Relaxed structures: I4/mmm In(101) on P63/mcm Zr5Ge3(10-10)

10 cells of In(101) on 2 of Zr5Ge3(10-10), with [10-1] along [0001]; the film is strained by −2.5% and −2.9% in the plane and +4.5% along its normal. The learned potential PET-MAD placed the film on the substrate, for up to three pairs of terminations. DFT then relaxed up to 6 Å on each side of the interface, with the rest of the substrate held and the rest of the film rigid, and the same atoms of each slab alone.

The interface (Ge24In50Zr40), relaxed in r2SCAN+rVV10:
114
Lattice="5.5944 0 0 0 16.1231 0 0 0 40.32" pbc="T T F"
Ge 4.195 3.056 7.423
Ge 1.401 5.006 7.423
Ge 4.195 11.118 7.423
Ge 1.401 13.067 7.423
Zr 1.394 2.218 7.456
Zr 4.193 5.842 7.457
Zr 1.394 10.279 7.456
Zr 4.193 13.904 7.457
Zr 4.196 0.999 9.145
Zr 1.398 7.061 9.146
Zr 4.196 9.061 9.145
Zr 1.398 15.123 9.146
Zr 0 4.031 9.75
Zr 0 12.093 9.75
Zr 2.797 4.029 9.751
Zr 2.797 12.091 9.751
Ge 1.399 1.563 10.084
Ge 4.197 6.497 10.084
Ge 1.399 9.625 10.084
Ge 4.197 14.558 10.084
Ge 4.197 2.457 11.661
Ge 1.401 5.602 11.663
Ge 4.197 10.519 11.661
Ge 1.401 13.664 11.663
Zr 0 0 12.044
Zr 2.797 0 12.044
Zr 0 8.062 12.044
Zr 2.797 8.062 12.044
Zr 1.399 3.007 12.598
Zr 4.196 5.054 12.598
Zr 1.399 11.069 12.598
Zr 4.196 13.116 12.598
Ge 1.399 0.904 14.371
Zr 4.196 1.984 14.371
Zr 1.399 6.078 14.371
Ge 4.196 7.157 14.371
Ge 1.399 8.966 14.371
Zr 4.196 10.045 14.371
Zr 1.399 14.14 14.371
Ge 4.196 15.219 14.371
Zr 1.377 3.031 16.11
Zr 4.174 5.023 16.104
Zr 1.428 11.093 16.112
Zr 4.226 13.091 16.114
Zr 0.005 -0.001 16.711
Zr 0.006 8.063 16.678
Zr 2.802 8.059 16.706
Zr 2.802 16.119 16.682
Ge 4.162 2.47 17.093
Ge 1.364 5.586 17.089
Ge 4.236 10.535 17.092
Ge 1.441 13.647 17.096
Ge 1.411 1.587 18.534
Ge 4.21 6.466 18.522
Ge 1.407 9.642 18.539
Ge 4.204 14.536 18.544
Zr 2.719 4.039 19.076
Zr 5.517 4.017 19.08
Zr 0.087 12.096 19.082
Zr 2.885 12.078 19.088
Zr 4.149 1.006 19.579
Zr 1.353 7.049 19.569
Zr 4.256 9.052 19.565
Zr 1.461 15.122 19.578
In 1.027 1.901 21.231
In 3.829 6.154 21.208
In 1.783 9.97 21.237
In 4.575 14.193 21.243
In 3.921 3.083 21.82
In 1.128 4.971 21.809
In 4.473 11.134 21.784
In 1.671 13.03 21.791
In 0.008 8.066 22.338
In 2.804 16.102 22.348
In 1.39 3.08 24.441
In 4.186 4.682 24.481
In 4.328 14.257 24.528
In 1.399 6.239 24.635
In 1.568 9.609 24.581
In 4.21 1.543 24.674
In 4.389 11.091 24.697
In 1.577 12.766 24.693
In 4.105 7.86 24.845
In 1.292 15.973 24.86
In 2.007 1.531 27.528
In 4.804 3.143 27.528
In 2.007 4.755 27.528
In 4.804 6.368 27.528
In 2.007 7.98 27.528
In 4.804 9.592 27.528
In 2.007 11.204 27.528
In 4.804 12.817 27.528
In 2.007 14.429 27.528
In 4.804 16.041 27.528
In 0.165 1.523 30.306
In 2.962 3.135 30.306
In 0.165 4.748 30.306
In 2.962 6.36 30.306
In 0.165 7.972 30.306
In 2.962 9.585 30.306
In 0.165 11.197 30.306
In 2.962 12.809 30.306
In 0.165 14.422 30.306
In 2.962 16.034 30.306
In 3.915 1.526 33.086
In 1.118 3.138 33.086
In 3.915 4.75 33.086
In 1.118 6.363 33.086
In 3.915 7.975 33.086
In 1.118 9.587 33.086
In 3.915 11.2 33.086
In 1.118 12.812 33.086
In 3.915 14.424 33.086
In 1.118 16.037 33.086

The strained slab of I4/mmm In(101) alone (In50), relaxed in r2SCAN+rVV10:
50
Lattice="5.5944 0 0 0 16.1231 0 0 0 25.6" pbc="T T F"
In 0.403 1.462 7.105
In 3.199 3.078 7.106
In 0.403 4.686 7.107
In 3.202 6.303 7.107
In 0.406 7.912 7.104
In 3.206 9.528 7.106
In 0.41 11.138 7.104
In 3.207 12.753 7.105
In 0.409 14.362 7.107
In 3.203 15.977 7.109
In 1.384 9.52 9.95
In 4.168 1.461 9.951
In 1.375 3.071 9.952
In 4.177 4.685 9.952
In 1.383 6.296 9.951
In 4.183 7.91 9.953
In 4.178 11.134 9.952
In 1.375 12.744 9.951
In 4.167 14.358 9.952
In 1.368 15.969 9.952
In 2.284 1.464 12.796
In 5.082 3.076 12.796
In 2.284 4.689 12.796
In 5.082 6.301 12.796
In 2.284 7.913 12.796
In 5.082 9.525 12.796
In 2.284 11.138 12.796
In 5.082 12.75 12.796
In 2.284 14.362 12.796
In 5.082 15.975 12.796
In 0.442 1.456 15.573
In 3.239 3.069 15.573
In 0.442 4.681 15.573
In 3.239 6.293 15.573
In 0.442 7.906 15.573
In 3.239 9.518 15.573
In 0.442 11.13 15.573
In 3.239 12.742 15.573
In 0.442 14.355 15.573
In 3.239 15.967 15.573
In 4.193 1.459 18.353
In 1.395 3.071 18.353
In 4.193 4.684 18.353
In 1.395 6.296 18.353
In 4.193 7.908 18.353
In 1.395 9.521 18.353
In 4.193 11.133 18.353
In 1.395 12.745 18.353
In 4.193 14.357 18.353
In 1.395 15.97 18.353

The interface (Ge24In50Zr40), relaxed in r2SCAN+rVV10:
114
Lattice="5.5944 0 0 0 16.1231 0 0 0 40.32" pbc="T T F"
Ge 4.195 2.456 7.22
Ge 1.397 5.614 7.22
Ge 4.195 10.518 7.22
Ge 1.397 13.675 7.22
Zr 0 0.009 7.569
Zr 2.799 0.002 7.57
Zr 0 8.07 7.569
Zr 2.799 8.063 7.57
Zr 1.401 3.02 8.086
Zr 4.196 5.054 8.074
Zr 1.401 11.081 8.086
Zr 4.196 13.116 8.074
Ge 1.399 0.918 9.885
Zr 4.194 2.017 9.93
Zr 1.397 6.045 9.929
Ge 4.197 7.144 9.883
Ge 1.399 8.98 9.885
Zr 4.194 10.079 9.93
Zr 1.397 14.106 9.929
Ge 4.197 15.206 9.883
Zr 1.397 3.014 11.667
Zr 4.194 5.05 11.666
Zr 1.397 11.075 11.667
Zr 4.194 13.111 11.666
Zr 0 0 12.231
Zr 2.797 0 12.231
Zr 0 8.062 12.231
Zr 2.797 8.062 12.231
Ge 4.196 2.468 12.611
Ge 1.399 5.594 12.611
Ge 4.196 10.529 12.611
Ge 1.399 13.656 12.611
Ge 1.399 1.563 14.178
Ge 4.196 6.498 14.178
Ge 1.399 9.625 14.178
Ge 4.196 14.56 14.178
Zr 0 4.031 14.558
Zr 2.797 4.031 14.558
Zr 0 12.092 14.558
Zr 2.797 12.092 14.558
Zr 4.199 1.026 15.131
Zr 1.399 7.037 15.116
Zr 4.196 9.087 15.122
Zr 1.402 15.098 15.126
Zr 1.41 2.045 16.86
Ge 4.207 3.11 16.941
Ge 1.397 4.885 16.885
Zr 4.195 5.977 16.855
Zr 1.397 10.154 16.857
Ge 4.193 11.247 16.885
Ge 1.412 13.021 16.939
Zr 4.209 14.087 16.861
Zr 1.393 7.091 18.421
Zr 4.19 9.053 18.436
Zr 1.381 15.107 18.736
Zr 4.177 1.043 18.758
Zr 0.015 4.136 19.314
Zr 2.808 4.108 19.283
Zr 0.011 12.036 19.279
Zr 2.813 12.007 19.319
Ge 1.379 1.617 19.491
Ge 4.181 6.608 19.489
Ge 1.384 9.533 19.492
Ge 4.177 14.529 19.489
In 1.439 6.709 21.335
In 4.234 9.471 21.345
In 4.279 2.368 21.566
In 1.481 13.796 21.554
In 1.618 0.597 22.028
In 4.227 5.371 22.036
In 1.427 10.798 22.037
In 4.416 15.567 22.023
In 1.458 3.677 22.112
In 4.256 12.496 22.11
In 1.595 7.295 24.259
In 4.393 8.901 24.267
In 4.388 2.555 24.658
In 1.595 13.64 24.652
In 1.591 0.886 25.034
In 1.575 4.198 25.011
In 4.388 5.835 24.969
In 1.595 10.362 24.973
In 4.375 12.003 25.014
In 4.388 15.316 25.033
In 5.177 0.848 27.735
In 2.38 2.461 27.735
In 5.177 4.073 27.735
In 2.38 5.685 27.735
In 5.177 7.298 27.735
In 2.38 8.91 27.735
In 5.177 10.522 27.735
In 2.38 12.134 27.735
In 5.177 13.747 27.735
In 2.38 15.359 27.735
In 3.335 0.841 30.512
In 0.538 2.453 30.512
In 3.335 4.065 30.512
In 0.538 5.678 30.512
In 3.335 7.29 30.512
In 0.538 8.902 30.512
In 3.335 10.514 30.512
In 0.538 12.127 30.512
In 3.335 13.739 30.512
In 0.538 15.351 30.512
In 1.491 0.843 33.292
In 4.288 2.456 33.292
In 1.491 4.068 33.292
In 4.288 5.68 33.292
In 1.491 7.292 33.292
In 4.288 8.905 33.292
In 1.491 10.517 33.292
In 4.288 12.129 33.292
In 1.491 13.742 33.292
In 4.288 15.354 33.292

The interface (Ge24In50Zr40), relaxed in r2SCAN+rVV10:
114
Lattice="5.5944 0 0 0 16.1231 0 0 0 40.32" pbc="T T F"
Zr 4.196 1.087 7.399
Zr 1.399 6.982 7.399
Zr 4.196 9.148 7.399
Zr 1.399 15.044 7.399
Zr 2.801 4.033 7.796
Zr 5.593 4.032 7.795
Zr 2.801 12.095 7.796
Zr 5.593 12.094 7.795
Ge 1.402 1.574 8.055
Ge 4.201 6.493 8.059
Ge 1.402 9.635 8.055
Ge 4.201 14.554 8.059
Ge 4.196 2.502 9.784
Ge 1.4 5.562 9.784
Ge 4.196 10.564 9.784
Ge 1.4 13.623 9.784
Zr 0 0.003 10.082
Zr 2.797 0.001 10.083
Zr 0 8.065 10.082
Zr 2.797 8.062 10.083
Zr 1.398 2.999 10.69
Zr 4.195 5.065 10.692
Zr 1.398 11.06 10.69
Zr 4.195 13.126 10.692
Ge 1.399 0.904 12.445
Zr 4.196 1.984 12.445
Zr 1.399 6.078 12.445
Ge 4.196 7.157 12.445
Ge 1.399 8.966 12.445
Zr 4.196 10.045 12.445
Zr 1.399 14.14 12.445
Ge 4.196 15.219 12.445
Zr 1.399 3.007 14.218
Zr 4.196 5.054 14.218
Zr 1.399 11.069 14.218
Zr 4.196 13.116 14.218
Zr 2.802 0.002 14.785
Zr 2.79 8.062 14.787
Zr 5.587 8.062 14.787
Zr 0.005 16.121 14.785
Ge 4.207 2.465 15.142
Ge 1.395 5.602 15.146
Ge 4.191 10.521 15.146
Ge 1.41 13.659 15.142
Ge 1.401 1.595 16.739
Ge 4.185 6.478 16.745
Ge 1.388 9.646 16.745
Ge 4.198 14.528 16.74
Zr 0.012 4.038 17.089
Zr 2.804 4.029 17.066
Zr 0.007 12.094 17.066
Zr 2.809 12.086 17.089
Zr 4.206 0.952 17.611
Zr 1.367 7.098 17.64
Zr 4.164 9.026 17.64
Zr 1.409 15.171 17.611
Ge 4.225 2.917 19.327
Ge 1.428 13.206 19.327
Ge 1.428 5.133 19.39
Zr 4.215 5.635 19.445
Zr 1.418 10.488 19.445
Ge 4.226 10.991 19.389
Zr 1.419 2.431 19.471
Zr 4.216 13.693 19.471
In 2.794 0 20.353
In 5.592 0.001 20.353
In 2.637 7.914 20.463
In 5.434 8.209 20.461
In 3.115 3.753 21.822
In 0.315 12.371 21.821
In 0.106 5.382 22.084
In 2.9 10.744 22.083
In 0.662 2.019 22.47
In 3.458 14.107 22.471
In 1.965 7.379 23.424
In 4.764 8.752 23.418
In 4.182 2.705 24.599
In 1.377 13.431 24.597
In 1.928 0.521 24.678
In 1.464 4.37 24.706
In 4.255 11.763 24.706
In 4.724 15.618 24.673
In 4.242 5.958 24.899
In 1.438 10.179 24.899
In 4.957 0.815 27.516
In 2.159 2.427 27.516
In 4.957 4.039 27.516
In 2.159 5.652 27.516
In 4.957 7.264 27.516
In 2.159 8.876 27.516
In 4.957 10.489 27.516
In 2.159 12.101 27.516
In 4.957 13.713 27.516
In 2.159 15.325 27.516
In 3.114 0.807 30.293
In 0.317 2.419 30.293
In 3.114 4.032 30.293
In 0.317 5.644 30.293
In 3.114 7.256 30.293
In 0.317 8.869 30.293
In 3.114 10.481 30.293
In 0.317 12.093 30.293
In 3.114 13.706 30.293
In 0.317 15.318 30.293
In 1.27 0.81 33.074
In 4.067 2.422 33.074
In 1.27 4.034 33.074
In 4.067 5.647 33.074
In 1.27 7.259 33.074
In 4.067 8.871 33.074
In 1.27 10.483 33.074
In 4.067 12.096 33.074
In 1.27 13.708 33.074
In 4.067 15.32 33.074
